Relaxed structures from a DFT study of amorphous Pt2Si; melt-quenched

They can include metastable forms, forms that only their symmetry keeps from distorting, and reference structures, such as a clean host or a free molecule. Many lattices were held, and may come from another functional. Learned potentials proposed many of the starting structures, and made any amorphous part.

A cell of the glass (94 Pt and 47 Si atoms), relaxed in PBEsol with its volume free:
141
Lattice="12.9008 0 0 0 12.9008 0 0 0 12.9008" pbc="T T T"
Si 3.775 11.835 0.039
Si 9.961 5.297 0.202
Pt 10.458 8.943 0.223
Pt 3.743 9.388 0.187
Pt 9.274 3.006 0.252
Pt 3.164 1.777 0.418
Pt 5.886 7.222 0.506
Si 7.385 12.264 0.456
Si 1.435 3.401 0.607
Pt 6.645 10.079 0.856
Si 10.418 11.226 0.886
Pt 12.395 12.719 0.911
Si 6.7 5.024 0.967
Pt 8.58 7.01 1.165
Pt 3.3 6.893 1.419
Si 0.981 7.791 1.351
Pt 9.256 0.438 1.486
Pt 11.367 6.705 1.551
Pt 12.74 9.957 1.674
Pt 5.294 3.238 1.756
Si 7.625 2.42 1.883
Pt 11.384 2.167 2.15
Pt 6.077 0.583 2.154
Pt 1.148 5.464 2.181
Pt 4.549 11.225 2.217
Si 4.724 8.643 2.301
Pt 1.888 12.146 2.347
Si 11.853 4.424 2.357
Pt 8.679 4.552 2.446
Si 3.668 0.78 2.492
Pt 8.965 9.887 2.469
Si 3.81 4.92 2.711
Pt 2.346 2.882 2.778
Pt 2.389 9.313 2.758
Si 0.559 1.132 2.888
Pt 6.89 8.221 3.095
Pt 6.199 5.552 3.244
Si 9.773 7.788 3.179
Pt 10.793 11.817 3.21
Pt 0.07 7.808 3.561
Pt 8.088 12.239 3.745
Pt 9.048 2.105 3.813
Si 12.041 9.961 3.947
Pt 10.885 5.755 4.056
Pt 3.972 6.841 4.224
Pt 4.628 1.953 4.297
Si 3.326 11.299 4.305
Pt 0.289 4.104 4.384
Si 7.201 10.159 4.367
Si 6.9 1.226 4.637
Si 1.617 6.152 4.599
Pt 4.774 9.44 4.621
Pt 11.832 1.063 4.659
Pt 8.323 6.701 4.754
Pt 1.057 11.104 4.774
Si 9.061 4.391 4.891
Pt 5.562 12.111 4.898
Pt 3.241 4.346 5.138
Pt 6.861 3.697 5.179
Si 9.709 0.047 5.293
Pt 1.521 1.938 5.284
Pt 10.74 8.517 5.262
Pt 2.072 8.506 5.446
Pt 10.959 3.309 5.839
Si 5.323 5.373 5.803
Pt 11.437 11.364 5.876
Pt 12.631 6.627 6.092
Pt 6.1 7.529 6.135
Pt 3.004 12.7 6.217
Si 0.444 12.864 6.294
Pt 8.622 1.933 6.503
Si 3.602 2.244 6.462
Pt 6.806 10.356 6.644
Pt 10.011 5.757 6.708
Si 0.007 4.327 6.808
Si 3.938 8.184 6.8
Pt 5.911 1.599 6.851
Si 10.009 9.951 7.133
Pt 2.299 6.364 7.196
Pt 8.503 8.182 7.175
Pt 0.887 10.156 7.279
Pt 8.967 12.005 7.389
Pt 12.779 1.928 7.568
Pt 7.33 5.401 7.617
Pt 2.088 3.652 7.785
Pt 4.895 4.025 7.794
Si 3.027 10.928 7.831
Pt 5.173 12.126 7.775
Si 0.575 7.9 7.893
Si 10.544 2.483 8.036
Si 7.218 3.098 8.206
Pt 11.079 8.243 8.42
Pt 12.004 5.616 8.617
Pt 4.752 6.647 8.61
Pt 4.761 9.491 8.56
Pt 11.503 11.186 8.64
Pt 1.308 12.64 8.585
Pt 3.65 1.496 8.759
Si 9.297 6.491 8.801
Si 7.212 9.477 8.833
Pt 8.832 1.35 9.146
Pt 9.358 4.132 9.314
Si 3.103 5.114 9.374
Si 1.275 2.035 9.538
Pt 7.252 11.719 9.57
Si 6.824 6.171 9.841
Pt 1.421 6.712 9.847
Pt 0.312 9.367 9.838
Pt 12.011 3.191 9.944
Si 9.629 11.972 9.874
Si 4.972 12.73 10.003
Pt 6.082 2.104 10.077
Pt 8.865 8.388 10.211
Pt 2.731 10.678 10.158
Pt 11.441 0.608 10.317
Pt 3.595 8.062 10.668
Pt 6.23 8.274 10.703
Pt 5.13 4.701 10.774
Si 11.139 8.734 10.827
Si 0.554 12.214 10.785
Pt 2.812 3.263 10.914
Si 12.713 5.252 10.899
Si 8.141 2.836 11.001
Pt 10.502 6.198 10.973
Pt 2.835 0.293 11.121
Pt 5.32 10.781 11.342
Pt 11.49 11.026 11.533
Pt 8.784 0.64 11.746
Pt 7.832 5.055 11.75
Si 1.707 8.904 11.752
Pt 8.698 10.786 11.816
Pt 0.578 1.693 11.902
Si 4.028 6.305 12.117
Pt 12.747 7.477 12.164
Pt 5.545 0.514 12.296
Si 5.004 2.891 12.28
Pt 1.734 5.402 12.341
Si 7.891 8.566 12.439
Si 11.07 1.433 12.588
Pt 1.458 11.117 12.673
Pt 11.984 3.843 12.803

A cell of the glass (94 Pt and 47 Si atoms), relaxed in PBEsol with its volume free:
141
Lattice="12.8674 0 0 0 12.8674 0 0 0 12.8674" pbc="T T T"
Si 10.651 2.62 0.117
Si 6.583 8.62 0.215
Pt 1.781 0.717 0.348
Si 6.02 12.314 0.263
Pt 8.507 3.462 0.538
Pt 12.39 4.256 0.613
Pt 8.008 10.768 0.594
Si 1.682 3.065 0.784
Si 11.026 8.785 0.793
Pt 8.226 0.631 0.864
Pt 12.707 7.163 1.041
Si 4.228 6.205 1.124
Pt 10.783 11.11 1.076
Si 4.107 1.493 1.3
Pt 6.424 5.332 1.289
Si 0.101 12.094 1.311
Pt 5.384 10.326 1.514
Pt 12.496 1.591 1.71
Pt 3.672 3.704 2.013
Pt 1.89 10.489 1.985
Pt 2.13 6.048 2.106
Pt 9.036 5.984 2.228
Pt 3.769 8.325 2.332
Pt 6.619 2.728 2.401
Si 11.419 5.617 2.402
Pt 9.235 8.777 2.433
Pt 5.675 0.164 2.486
Pt 10.523 3.403 2.467
Pt 6.61 7.827 2.572
Si 1.345 8.262 2.607
Pt 2.873 0.015 2.657
Si 7.234 10.289 2.924
Pt 0.961 3.791 3.014
Pt 9.115 11.77 2.979
Si 8.029 0.954 3.313
Si 8.348 3.981 3.306
Si 11.359 11.091 3.363
Pt 4.775 5.914 3.59
Pt 0.377 12.56 3.671
Si 11.559 1.672 3.845
Pt 12.41 7.1 3.926
Pt 4.155 10.884 3.904
Si 5.194 3.632 4.011
Si 9.972 7.325 4.169
Pt 0.194 9.73 4.168
Pt 3.664 1.867 4.336
Si 4.984 8.736 4.383
Pt 2.342 7.269 4.64
Pt 9.376 2.341 4.732
Pt 11.717 4.501 4.733
Si 6.851 6.618 4.702
Pt 7.094 11.946 4.725
Si 1.462 2.505 4.919
Si 1.993 11.149 4.882
Pt 7.396 9.051 4.954
Pt 10.217 9.682 4.986
Pt 6.512 1.864 5.13
Pt 2.872 4.463 5.078
Pt 8.854 5.411 5.14
Pt 10.792 12.665 5.133
Si 4.895 12.826 5.168
Si 0.786 5.711 5.502
Pt 5.912 4.63 6.003
Pt 1.632 0.387 6.13
Pt 12.276 2.081 6.082
Pt 4.656 7.269 6.151
Pt 11.082 7.191 6.371
Si 12.261 9.238 6.355
Pt 1.783 9.252 6.396
Si 8.477 10.813 6.451
Pt 3.661 11.379 6.612
Si 10.463 3.302 6.936
Pt 8.755 0.296 6.968
Pt 4.204 1.648 6.986
Pt 8.046 3.236 7.024
Pt 7.375 6.753 7.132
Si 12.303 12.787 7.154
Pt 1.805 3.148 7.346
Si 3.93 4.291 7.325
Pt 2.326 6.163 7.302
Pt 6.227 11.97 7.284
Pt 12.436 4.849 7.4
Pt 6.361 9.28 7.419
Si 4.003 9.128 7.486
Pt 10.945 10.916 7.466
Si 6.641 1.405 7.592
Pt 9.141 8.751 7.615
Pt 9.635 5.249 7.994
Pt 1.013 11.247 8.105
Si 2.859 0.249 8.417
Pt 10.795 1.303 8.467
Si 7.341 4.977 8.679
Pt 5.116 6.039 8.728
Pt 12.378 8.792 8.702
Pt 5.636 3.283 8.825
Si 11.376 6.647 8.791
Pt 0.753 1.139 8.969
Pt 2.288 8.409 8.976
Pt 8.51 11.179 8.961
Si 7.367 7.996 9.222
Pt 3.575 10.996 9.261
Pt 5.08 0.592 9.406
Si 0.583 3.737 9.395
Pt 8.23 1.819 9.54
Si 5.962 11.096 9.482
Pt 2.983 4.502 9.605
Pt 0.658 6.135 9.583
Si 10.231 9.304 9.643
Pt 5.011 8.596 9.733
Si 9.788 3.618 9.764
Pt 9.427 7.013 10.149
Pt 12.077 11.787 10.111
Si 9.713 0.015 10.248
Si 0.898 9.893 10.328
Si 3.367 6.811 10.408
Pt 11.817 2.658 10.739
Si 4.256 2.702 10.752
Pt 7.524 4.218 10.888
Pt 7.217 9.721 10.974
Pt 1.856 2.548 11.147
Pt 7.279 12.547 11.091
Si 0.244 0.649 11.341
Pt 6.713 6.86 11.274
Pt 2.033 11.749 11.288
Pt 11.623 8.113 11.423
Pt 9.877 10.725 11.413
Pt 10.305 4.877 11.718
Si 12.523 5.881 11.687
Pt 1.558 7.88 11.667
Pt 4.565 5.335 11.833
Pt 4.651 10.77 11.758
Si 7.402 1.952 11.86
Pt 4.178 0.592 11.97
Pt 10.882 0.419 12.322
Pt 1.898 5.089 12.374
Pt 4.292 8.084 12.377
Pt 8.942 8.168 12.615
Si 8.344 5.858 12.731
Pt 0.148 10.146 12.682
Pt 5.483 2.973 12.761
Si 2.66 9.83 12.757

A cell of the glass (94 Pt and 47 Si atoms), relaxed in PBEsol with its volume free:
141
Lattice="12.8908 0 0 0 12.8908 0 0 0 12.8908" pbc="T T T"
Si 1.761 9.988 0.138
Pt 0.297 11.964 0.053
Pt 9.345 4.385 0.479
Pt 9.986 8.106 0.538
Pt 10.901 0.91 0.587
Si 6.513 10.699 0.586
Pt 1.283 3.419 0.716
Si 8.219 6.473 0.659
Si 1.775 5.825 0.786
Si 8.758 1.993 0.969
Pt 6.732 3.56 0.957
Pt 5.888 6.411 1.019
Pt 3.995 3.075 1.075
Pt 12.411 9.47 1.124
Pt 4.146 10.212 1.136
Si 5.511 1.192 1.161
Si 10.919 11.338 1.162
Pt 12.112 5.333 1.454
Si 11.525 2.946 1.725
Pt 8.519 11.347 1.78
Pt 3.546 7.558 1.94
Pt 3.437 0.489 2.128
Pt 0.347 1.009 2.15
Pt 7.872 8.253 2.394
Pt 1.733 11.105 2.35
Si 4.913 4.765 2.526
Pt 0.889 7.283 2.501
Si 11.443 7.625 2.47
Pt 7.334 1.055 2.655
Si 2.164 2.436 2.742
Pt 9.66 6.007 2.664
Pt 2.51 4.87 2.915
Pt 9.472 3.145 2.973
Si 5.626 8.104 2.974
Pt 10.182 9.661 3.019
Pt 6.175 10.545 3.041
Pt 10.678 12.815 3.132
Pt 7.186 4.778 3.344
Si 3.966 11.299 3.375
Si 2.321 9.002 3.489
Pt 12.882 3.493 3.617
Si 12.786 11.911 3.705
Pt 12.822 9.471 3.892
Si 8.022 11.948 4.026
Si 0.519 5.705 4.182
Si 4.175 1.334 4.334
Pt 4.476 6.427 4.338
Si 6.977 2.667 4.355
Si 10.967 2.305 4.73
Pt 4.393 9.339 4.704
Pt 4.846 3.665 4.763
Pt 10.678 7.593 4.788
Pt 2.459 12.416 4.801
Si 8.709 6.069 4.872
Pt 0.091 1.031 4.967
Pt 8.872 1.235 5.019
Pt 10.687 4.715 4.959
Pt 6.986 7.85 4.987
Pt 6.166 0.274 5.111
Pt 2.319 2.662 5.071
Si 8.917 9.285 5.069
Pt 9.948 11.438 5.338
Pt 6.842 10.542 5.761
Pt 2.248 5.291 5.947
Pt 1.868 9.337 5.893
Pt 6.812 5.203 6.023
Pt 12.658 11.192 6.016
Si 12.396 8.685 6.145
Pt 12.64 6.262 6.3
Si 4.553 5.678 6.63
Pt 6.917 2.536 6.726
Pt 12.29 3.388 6.717
Pt 3.936 0.852 6.756
Pt 10.98 0.875 6.835
Pt 3.792 10.868 7.018
Pt 8.603 7.179 7.109
Pt 4.074 8.007 7.065
Pt 10.301 9.318 7.1
Si 1.771 12.102 7.143
Si 1.728 7.319 7.156
Si 6.565 8.425 7.298
Si 5.767 12.317 7.318
Pt 1.292 1.534 7.435
Si 10.448 4.818 7.406
Si 8.741 1.257 7.52
Pt 3.777 3.65 7.574
Si 10.255 11.637 7.78
Si 1.421 4.067 7.86
Pt 8.236 4.665 8.246
Pt 11.055 6.955 8.295
Pt 5.965 6.369 8.442
Pt 0.221 8.994 8.424
Pt 8.066 12.073 8.413
Si 5.321 2.098 8.475
Pt 6.029 10.301 8.541
Pt 12.548 12.263 8.477
Si 12.297 1.785 8.834
Pt 10.18 2.77 8.818
Si 3.827 9.479 9.034
Pt 12.37 4.694 9.242
Pt 8.286 9.015 9.349
Pt 1.923 10.976 9.298
Pt 2.387 7.544 9.447
Pt 3.198 1.548 9.505
Pt 7.482 2.329 9.453
Si 8.626 6.67 9.524
Pt 5.601 0.062 9.742
Pt 10.889 10.292 9.713
Pt 2.39 4.789 9.94
Si 12.868 7.072 9.912
Pt 5.371 4.137 10.029
Si 4.317 6.324 10.221
Pt 5.589 8.321 10.439
Si 8.091 0.182 10.516
Pt 0.849 2.627 10.511
Si 3.304 12.362 10.627
Pt 9.656 4.82 10.667
Si 12.849 11.283 10.678
Pt 11.764 0.571 10.835
Pt 10.486 7.708 10.775
Pt 7.072 10.879 11.072
Pt 7.075 6.065 11.284
Si 3.5 3.143 11.38
Pt 0.065 9.016 11.376
Pt 3.524 10.031 11.377
Pt 9.317 2.059 11.476
Si 7.465 3.73 11.505
Si 9.223 9.609 11.557
Pt 5.682 2.011 11.738
Pt 0.421 5.584 11.709
Pt 9.782 11.824 11.902
Pt 11.701 3.4 12.209
Pt 2.614 1.083 12.301
Si 11.011 6.018 12.341
Pt 2.302 7.686 12.268
Pt 3.815 5.325 12.379
Si 0.296 1.439 12.541
Pt 4.879 12.307 12.467
Pt 7.258 8.577 12.608
Si 4.714 8.216 12.683
Pt 7.499 0.196 12.863
